Relaxed point defects in InAlO3 (P63/mmc)

Each is one defect in a periodic cell, named by the atoms that it adds and removes. Nearby atoms may have rearranged, and its site needn't be the most stable one. Unless it was free, the lattice is the bulk crystal's, which may come from another functional.

In in place of one O atom (Al18In19O53, charge +5), loosely relaxed in r2SCAN:
90
Lattice="9.7529 0 0 4.8764 8.4462 0 0 0 11.8735" pbc="T T T"
In 3.278 5.655 0.018
In 6.476 5.654 0.021
In 8.135 8.443 0.029
In 11.371 8.444 0.028
In 4.876 2.828 0.207
O 3.082 1.931 1.053
O 6.669 1.932 1.053
O 8.144 4.616 1.091
O 11.358 4.614 1.089
O 4.874 4.749 1.138
O 6.485 7.525 1.102
O 9.752 7.47 1.077
O 13.019 7.526 1.102
In 9.749 3.363 1.426
O 4.874 2.768 2.83
O 3.258 0.002 2.92
O 6.49 0.003 2.92
O 9.751 0.096 2.868
Al 3.245 1.839 2.934
Al 6.506 1.839 2.934
O 8.362 2.732 2.932
O 11.139 2.734 2.931
O 9.75 5.575 2.946
Al 9.751 7.511 2.945
Al 4.874 4.704 2.985
O 6.511 5.666 2.967
O 12.988 5.666 2.968
Al 6.512 7.536 2.978
Al 12.99 7.536 2.979
Al 8.08 4.804 3.09
Al 11.42 4.803 3.09
Al 9.751 1.708 3.526
O 3.184 1.933 4.768
O 6.566 1.934 4.768
O 4.874 4.672 4.809
O 9.752 7.474 4.79
O 6.451 7.567 4.838
O 13.051 7.567 4.838
O 8.129 4.654 4.874
O 11.372 4.653 4.873
O 9.752 1.838 5.193
In 3.262 0.007 5.876
In 6.49 0.007 5.877
In 4.876 2.804 5.9
In 6.502 5.655 5.913
In 13.003 5.655 5.912
In 9.753 5.645 5.963
In 1.672 2.836 6.071
In 8.081 2.836 6.071
In 4.877 8.404 6.195
O 4.877 0.929 6.975
O 3.278 3.784 7.019
O 6.475 3.785 7.018
O 4.877 6.496 7.031
O 8.148 6.584 7.03
O 11.36 6.583 7.03
O 1.715 0.951 7.08
O 8.041 0.951 7.079
O 9.754 3.773 7.09
O 4.878 2.789 8.83
Al 3.347 3.817 8.838
Al 6.408 3.818 8.836
O 4.88 8.427 8.824
Al 1.653 0.865 8.885
Al 4.879 0.948 8.889
Al 8.105 0.865 8.884
Al 9.754 3.763 8.876
O 6.507 5.66 8.879
O 13.005 5.659 8.881
Al 4.879 6.545 8.9
Al 8.108 6.578 8.89
Al 11.402 6.577 8.89
O 3.283 0 8.975
O 1.656 2.842 9.041
O 8.1 2.843 9.039
O 11.352 8.445 8.974
O 9.755 5.588 9.064
O 3.478 3.878 10.72
O 6.274 3.881 10.719
O 1.552 0.841 10.784
O 8.204 0.841 10.782
O 4.879 6.555 10.759
O 8.058 6.574 10.794
O 11.449 6.575 10.794
O 4.878 1.014 10.86
O 9.752 3.607 10.995
In 1.918 2.786 11.312
In 7.832 2.784 11.308
In 9.753 5.749 11.666
In 4.876 8.323 11.848

In in place of one O atom (Al18In19O53, charge -1), loosely relaxed in r2SCAN:
90
Lattice="9.7529 0 0 4.8764 8.4462 0 0 0 11.8735" pbc="T T T"
In 1.561 2.669 0.033
In 4.885 2.787 0.032
In 3.303 5.611 0.022
In 9.808 5.615 0.031
In 6.532 5.671 0.025
In 11.439 8.425 0.023
In 9.847 0.177 0.085
O 3.276 1.808 1.087
O 11.404 4.631 1.125
O 4.949 4.659 1.121
O 6.589 7.541 1.095
O 9.817 7.497 1.105
O 13.06 7.507 1.13
O 6.315 1.705 1.239
O 8.173 5.05 1.26
In 8.405 2.715 1.607
O 0.071 0.018 2.998
Al 3.199 1.802 2.973
O 1.657 2.746 2.99
O 6.884 3.552 2.99
Al 5.084 4.58 2.987
Al 11.431 4.678 2.986
O 3.313 5.598 3.008
Al 9.811 7.492 2.978
Al 13.047 7.476 2.986
Al 6.545 7.609 2.972
O 8.184 8.425 3
Al 6.216 1.876 3.068
O 4.635 2.755 3.079
Al 7.989 4.984 3.076
O 9.827 5.657 3.076
O 6.422 5.892 3.103
O 11.404 8.402 3.071
Al 9.952 1.77 3.277
O 3.187 1.822 4.906
O 6.521 1.831 4.874
O 11.422 4.62 4.858
O 4.952 4.652 4.863
O 8.185 4.734 4.876
O 9.766 7.518 4.875
O 13.092 7.52 4.858
O 6.528 7.623 4.907
O 9.756 1.887 5.002
In 4.86 2.796 5.906
In 8.096 2.855 5.934
In 3.309 5.61 5.859
In 9.82 5.641 5.915
In 6.515 5.682 5.896
In 11.419 8.409 5.918
In 8.175 8.434 6.009
In 1.678 2.821 6.063
In 4.904 8.422 6.064
O 1.667 0.927 7.05
O 4.949 0.955 7.004
O 8.126 0.976 7.013
O 3.31 3.797 7.043
O 6.502 3.776 6.998
O 9.744 3.766 7.007
O 4.879 6.525 7.044
O 8.159 6.523 7.002
O 11.474 6.531 6.999
Al 8.141 0.823 8.817
O 1.682 2.806 8.794
O 4.87 2.786 8.845
Al 6.407 3.831 8.805
Al 9.886 3.83 8.81
O 9.818 5.676 8.805
O 4.922 8.437 8.804
O 8.226 8.408 8.796
O 11.389 8.393 8.811
Al 1.703 0.91 8.863
Al 4.926 0.922 8.876
O 8.132 2.852 8.901
Al 3.285 3.743 8.944
O 6.532 5.686 8.852
Al 8.181 6.563 8.871
Al 11.431 6.555 8.906
O 3.3 5.619 8.955
Al 4.912 6.577 8.951
O 8.113 0.748 10.62
O 1.821 0.855 10.63
O 6.288 3.892 10.64
O 9.986 3.895 10.613
O 4.964 0.931 10.74
O 8.196 6.522 10.731
O 3.239 3.705 10.811
O 4.915 6.645 10.819
O 11.421 6.559 10.788
In 8.12 2.864 11.027
In 8.206 8.41 11.84

In in place of one O atom (Al18In19O53, charge +2, atomic moments summing to 0.7 μB), loosely relaxed in r2SCAN:
90
Lattice="9.7529 0 0 4.8764 8.4462 0 0 0 11.8735" pbc="T T T"
In 6.49 5.679 0.012
In 9.751 5.675 0.026
In 13.017 5.678 0.005
In 9.764 0.06 0.099
In 4.874 2.829 0.192
O 3.115 1.922 1.058
O 6.624 1.918 1.062
O 11.315 4.528 1.115
O 8.178 4.563 1.122
O 4.867 4.762 1.13
O 6.528 7.519 1.13
O 9.757 7.543 1.106
O 12.984 7.522 1.123
In 9.747 2.815 1.327
Al 3.226 1.855 2.94
Al 6.519 1.855 2.943
O 4.87 2.784 2.86
O 9.753 5.644 2.943
O 3.256 0.014 2.987
O 6.496 0.014 2.987
O 9.749 0.032 2.956
O 8.318 2.693 3.046
O 11.172 2.696 3.038
Al 4.87 4.698 2.972
Al 8.139 4.737 3.026
Al 11.359 4.73 3.027
O 6.53 5.633 2.997
O 12.959 5.634 2.989
Al 6.527 7.509 2.988
Al 9.753 7.53 2.967
Al 12.975 7.51 2.987
Al 9.747 1.67 3.581
O 3.218 1.939 4.801
O 6.526 1.937 4.803
O 4.871 4.671 4.806
O 9.755 7.484 4.82
O 8.159 4.658 4.855
O 11.345 4.655 4.856
O 6.448 7.564 4.853
O 13.055 7.562 4.853
O 9.753 1.803 5.244
In 3.264 0.01 5.869
In 6.491 0.012 5.873
In 4.874 2.816 5.934
In 6.504 5.654 5.869
In 13 5.654 5.871
In 9.754 5.654 5.993
In 1.677 2.846 6.057
In 8.074 2.846 6.053
In 4.875 8.386 6.253
O 4.878 0.934 6.985
O 3.273 3.815 7.021
O 6.479 3.815 7.02
O 4.877 6.465 7.046
O 8.104 6.589 7.005
O 11.405 6.591 7.009
O 1.738 0.957 7.065
O 8.018 0.962 7.071
O 9.752 3.762 7.073
O 0.003 0.005 8.759
O 4.877 2.807 8.809
Al 3.337 3.826 8.85
Al 6.416 3.828 8.848
Al 1.682 0.883 8.865
Al 8.082 0.89 8.874
Al 4.879 0.951 8.889
Al 9.757 3.83 8.865
O 6.508 5.68 8.913
O 9.758 5.677 8.863
O 13.003 5.679 8.917
Al 4.879 6.575 8.939
Al 8.134 6.586 8.892
Al 11.379 6.587 8.895
O 8.182 8.434 8.928
O 11.337 8.437 8.94
O 1.688 2.847 8.975
O 8.071 2.853 8.983
O 1.627 0.838 10.695
O 8.144 0.85 10.709
O 9.769 3.832 10.702
O 3.444 3.861 10.725
O 6.295 3.864 10.72
O 4.878 1.025 10.813
O 11.374 6.549 10.805
O 8.139 6.551 10.797
O 4.877 6.664 10.798
In 1.818 2.811 11.301
In 7.933 2.834 11.31
In 3.263 0.001 11.861
In 6.495 0.007 11.857

In in place of one O atom (Al18In19O53, charge +4, atomic moments summing to 0.8 μB), loosely relaxed in r2SCAN:
90
Lattice="9.7529 0 0 4.8764 8.4462 0 0 0 11.8735" pbc="T T T"
In 3.267 5.66 0.003
In 6.487 5.66 0.008
In 4.876 8.387 0.031
In 4.876 2.826 0.211
O 3.083 1.929 1.049
O 6.668 1.929 1.048
O 8.208 4.544 1.112
O 11.296 4.543 1.109
O 4.874 4.765 1.126
O 6.504 7.523 1.104
O 9.751 7.532 1.095
O 13.001 7.522 1.103
In 9.749 3.04 1.365
O 4.874 2.776 2.826
O 9.751 0.075 2.88
Al 3.23 1.851 2.936
Al 6.521 1.851 2.937
O 9.75 5.63 2.938
O 3.251 0.013 2.956
O 6.497 0.014 2.954
O 8.346 2.715 3.001
O 11.156 2.717 3.001
Al 4.874 4.702 2.971
O 6.535 5.645 2.961
O 12.965 5.645 2.963
Al 6.523 7.522 2.978
Al 9.751 7.531 2.963
Al 12.979 7.522 2.978
Al 8.124 4.767 3.061
Al 11.377 4.765 3.061
Al 9.752 1.683 3.568
O 3.206 1.942 4.785
O 6.544 1.941 4.786
O 4.876 4.672 4.798
O 9.752 7.484 4.81
O 6.44 7.565 4.837
O 13.062 7.566 4.837
O 8.151 4.659 4.868
O 11.351 4.659 4.868
O 9.753 1.814 5.231
In 3.26 0.012 5.867
In 6.492 0.011 5.869
In 4.877 2.811 5.922
In 6.504 5.656 5.884
In 13.002 5.655 5.882
In 9.753 5.655 5.998
In 1.674 2.843 6.069
In 8.079 2.843 6.069
In 4.877 8.391 6.238
O 4.877 0.929 6.986
O 3.277 3.805 7.019
O 6.477 3.805 7.018
O 4.877 6.471 7.037
O 8.116 6.596 7.017
O 11.393 6.595 7.017
O 1.732 0.953 7.076
O 8.024 0.953 7.075
O 9.754 3.764 7.091
O 4.878 2.802 8.823
Al 3.343 3.822 8.843
Al 6.411 3.823 8.842
O 4.879 8.436 8.784
Al 1.662 0.876 8.878
Al 8.094 0.875 8.877
Al 4.878 0.953 8.891
Al 9.754 3.808 8.884
O 9.755 5.65 8.936
O 6.511 5.669 8.907
O 12.999 5.669 8.909
Al 4.878 6.554 8.914
Al 8.125 6.582 8.893
Al 11.384 6.582 8.893
O 1.679 2.839 9.012
O 8.077 2.839 9.01
O 8.163 8.442 8.979
O 11.346 8.441 8.977
O 3.463 3.866 10.73
O 6.29 3.869 10.729
O 1.559 0.843 10.755
O 8.194 0.841 10.754
O 4.878 1.028 10.839
O 9.752 3.758 10.796
O 8.109 6.547 10.812
O 11.399 6.549 10.812
O 4.879 6.603 10.777
In 1.856 2.808 11.298
In 7.894 2.807 11.295
In 9.753 5.715 11.839
In 3.259 0.005 11.864
In 6.493 0.005 11.865
